Relaxed surfaces of PtZn2O4 (Imma)

Miller indices refer to the conventional cell with roughly a = 6.0 Å, b = 6.1 Å, c = 8.5 Å. A slab's termination, or an adsorbate's site, needn't be the most stable one. Unless it was free, the lattice is the bulk crystal's, which may come from another functional.

A (101) slab (48 O, 12 Pt and 24 Zn atoms), relaxed in r2SCAN:
84
Lattice="6.07 0 0 0.1184 10.581 0 0 0 28.8232" pbc="T T F"
Zn 4.33 2.773 7.323
O 4.151 1.184 8.311
O 5.662 3.687 8.291
Zn 1.188 4.699 8.311
O 2.846 3.656 8.373
O 1.219 6.509 8.4
O 2.636 9.048 8.378
Zn 4.286 9.838 8.378
O 1.227 1.062 8.532
O 4.401 6.304 8.486
O 5.944 8.96 8.489
Zn 2.789 7.3 9.292
Pt 2.696 1.952 9.543
Pt 4.284 4.617 9.531
Pt 5.828 7.253 9.536
Pt 1.28 9.903 9.547
Zn 5.756 1.923 9.619
O 4.197 2.866 10.62
O 2.9 5.519 10.646
O 5.71 5.513 10.625
O 4.291 8.02 10.642
O 1.213 8.176 10.636
O 5.811 0.236 10.713
O 2.599 0.285 10.653
O 1.247 2.734 10.685
Zn 1.348 4.574 11.321
Zn 4.397 9.814 11.33
Zn 4.163 6.469 11.934
Zn 1.112 1.095 11.994
Zn 1.021 8.277 12.638
Zn 4.008 2.983 12.674
O 4.087 4.841 13.247
O 5.518 7.298 13.247
O 2.44 1.996 13.278
O 5.695 1.994 13.311
O 1.174 4.638 13.312
O 2.715 7.288 13.308
O 4.259 9.934 13.33
O 1.122 10.113 13.292
Zn 2.541 0.285 14.444
Pt 5.57 0.289 14.419
Pt 1.049 2.936 14.412
Pt 2.599 5.584 14.404
Zn 5.628 5.587 14.379
Pt 4.144 8.227 14.412
O 0.925 1.235 15.512
O 2.474 3.879 15.512
O 5.729 3.877 15.546
O 1.095 6.341 15.531
O 4.028 6.519 15.493
O 5.572 9.166 15.516
O 4.082 1.032 15.576
O 2.769 9.156 15.576
Zn 4.161 2.89 16.149
Zn 1.196 8.177 16.186
Zn 0.987 4.777 16.829
Zn 4.124 9.985 16.89
Zn 0.751 1.299 17.502
Zn 3.89 6.64 17.493
O 0.852 3.139 18.138
O 2.358 5.636 18.11
O 2.458 0.36 18.199
O 5.269 0.353 18.177
O 3.971 3.006 18.203
O 5.57 5.588 18.17
O 1.004 8.278 18.187
O 3.996 8.434 18.181
Zn 2.413 3.949 19.204
Pt 3.884 1.256 19.292
Pt 5.472 3.921 19.28
Pt 0.937 6.55 19.276
Pt 2.459 9.201 19.288
Zn 5.498 9.154 19.532
O 0.871 4.811 20.291
O 2.343 7.494 20.334
O 3.886 10.15 20.337
O 5.322 2.217 20.45
Zn 4.001 6.615 20.445
O 5.651 7.406 20.446
O 0.998 9.945 20.424
Zn 0.911 1.173 20.512
O 2.506 2.185 20.532
O 4.018 4.689 20.512
Zn 3.839 3.1 21.5

A (101) slab (24 O, 6 Pt and 12 Zn atoms), relaxed in r2SCAN with the first 14 atoms held:
42
Lattice="6.07 0 0 2.9758 5.2905 0 0 0 28.0994" pbc="T T F"
Zn 5.635 1.521 11.978
Zn 5.428 4.95 12.702
O 0.889 0.65 13.278
O 4.145 0.649 13.311
O 5.525 3.102 13.278
O 2.611 3.302 13.301
Pt 4.025 2.354 14.412
Zn 7.06 2.354 14.412
Pt 8.548 4.999 14.412
O 5.439 1.406 15.523
O 2.525 1.606 15.545
O 3.905 4.059 15.512
O 7.161 4.059 15.545
Zn 5.598 5.049 16.122
Zn 5.75 5.138 7.063
O 2.63 1.41 8.306
Zn 2.595 3.293 8.275
O 7.041 4.247 8.306
O 4.268 4.271 8.405
O 5.777 1.604 8.492
Pt 1.159 0.686 9.521
Zn 4.205 0.684 9.528
Pt 5.689 3.319 9.521
O 7.132 2.396 10.604
O 5.61 5.056 10.613
O 4.299 2.409 10.653
O 8.73 5.211 10.653
Zn 2.775 3.398 11.355
Zn 2.418 3.189 16.887
Zn 5.29 1.319 17.581
O 3.721 2.299 18.145
O 6.958 2.294 18.129
O 8.351 4.761 18.145
O 5.395 4.93 18.118
Pt 2.314 1.35 19.246
Pt 6.834 4 19.246
Zn 3.802 3.999 19.456
O 3.753 0.42 20.282
O 0.937 0.458 20.331
O 2.182 3.051 20.286
O 5.382 3.237 20.331
Zn 5.401 1.384 20.478

A (211) slab (40 O, 10 Pt and 20 Zn atoms), relaxed in r2SCAN with the first 25 atoms held:
70
Lattice="6.07 0 0 -2.9678 10.1569 0 0 0 26.8684" pbc="T T F"
O 4.398 5.126 11.121
Pt -0.245 3.773 11.637
O 1.183 2.42 12.152
O 4.438 2.404 12.181
O -0.292 7.294 12.267
O 2.864 7.459 12.383
Zn -0.389 9.193 12.647
Zn 5.762 1.016 12.904
Zn 1.243 6.095 12.904
Pt 4.278 6.095 12.904
Zn 2.875 2.997 13.161
O -0.378 4.73 13.425
O 2.778 4.895 13.541
O -1.952 9.785 13.628
O 1.303 9.769 13.657
Pt 2.731 8.416 14.172
O 1.344 7.047 14.716
O -1.912 7.064 14.687
O -0.419 1.781 14.803
O 2.737 1.946 14.919
Zn -0.515 3.679 15.183
Zn 1.117 0.581 15.44
Pt 4.152 0.581 15.44
Zn 2.668 5.66 15.44
Zn -0.219 7.64 15.697
O 1.341 2.795 6.944
O 2.921 8.123 7.262
O -0.065 8.189 7.42
Zn 2.677 1.882 7.76
Zn -1.657 6.93 7.877
Pt 1.468 6.951 7.925
Zn 2.739 9.881 7.893
Zn 0.548 3.927 8.09
O 4.063 0.585 8.377
O -0.062 5.683 8.419
O 2.91 5.673 8.368
O 1.34 0.394 8.642
Pt -0.165 9.263 9.104
O 1.315 7.966 9.598
O 2.758 2.676 9.711
O -1.469 7.885 9.737
O -0.122 2.824 9.855
Zn 2.741 4.622 10.025
Zn 4.288 1.506 10.323
Pt 1.276 1.455 10.374
Zn -0.202 6.452 10.356
Zn 3.064 8.512 10.708
O 2.717 0.125 10.906
O 5.814 0.257 10.96
O 1.15 5.141 11.077
O 2.607 9.377 15.964
O 1.178 4.258 16.15
O 3.985 4.285 16.118
O -0.295 9.543 16.086
Pt 2.604 2.941 16.69
O 4.008 1.564 17.219
O 1.24 1.566 17.292
O 2.583 6.456 17.442
O -0.519 6.531 17.491
Zn -0.384 2.362 17.846
Zn 2.767 8.399 17.847
Zn 2.495 0.203 18.001
Pt 1.029 5.212 17.972
Zn 4.064 5.168 18.002
O 2.475 3.931 18.424
O -0.492 4.06 18.567
O -1.607 8.927 18.621
O 1.033 9.316 18.852
Pt 0.012 7.735 18.985
O 0.809 6.199 19.649

A (100) slab (32 O, 8 Pt and 16 Zn atoms), relaxed in r2SCAN:
56
Lattice="6.1289 0 0 0 8.6732 0 0 0 25.9827" pbc="T T F"
Zn 1.532 6.733 7.161
O 1.532 8.671 7.204
O 4.597 8.559 7.259
Pt 3.087 0.001 8.519
Pt 6.106 0.001 8.519
O 0.12 6.571 8.46
O 2.944 6.571 8.46
O 3.171 1.981 8.595
O 6.022 1.981 8.595
Zn 4.597 5.829 8.927
Zn 1.532 2.692 9.055
O 1.532 0.016 9.93
Zn 4.597 2.167 9.942
O 4.597 8.643 9.896
Zn 1.532 6.619 10.061
O 1.532 4.343 10.2
O 4.597 4.354 10.204
Zn 1.532 1.249 11.511
O 3.17 2.334 11.525
O 6.023 2.334 11.525
Pt 0.002 4.349 11.531
Pt 3.063 4.349 11.531
O 0.101 6.375 11.485
O 2.964 6.375 11.485
Zn 4.597 7.45 11.532
O 4.597 4.346 12.86
O 1.532 4.359 12.858
Zn 4.597 2.176 12.977
Zn 1.532 6.512 13.005
O 1.532 0.009 13.123
O 4.597 0.023 13.125
Pt 3.066 0.013 14.452
Pt 6.127 0.013 14.452
O 3.165 2.038 14.498
O 6.028 2.038 14.498
Zn 1.532 3.113 14.45
Zn 4.597 5.586 14.472
O 0.106 6.671 14.458
O 2.959 6.671 14.458
O 1.532 0.018 15.779
O 4.597 0.006 15.783
Zn 4.597 2.282 15.921
Zn 1.532 6.504 16.041
O 1.532 4.307 16.087
O 4.597 4.352 16.053
Zn 4.597 7.029 16.927
Zn 1.532 1.492 17.056
O 0.106 6.318 17.387
O 2.958 6.318 17.387
O 3.185 2.235 17.523
O 6.009 2.235 17.523
Pt 0.023 4.337 17.463
Pt 3.041 4.337 17.463
O 1.532 4.222 18.724
Zn 4.597 2.397 18.822
O 4.597 4.335 18.779
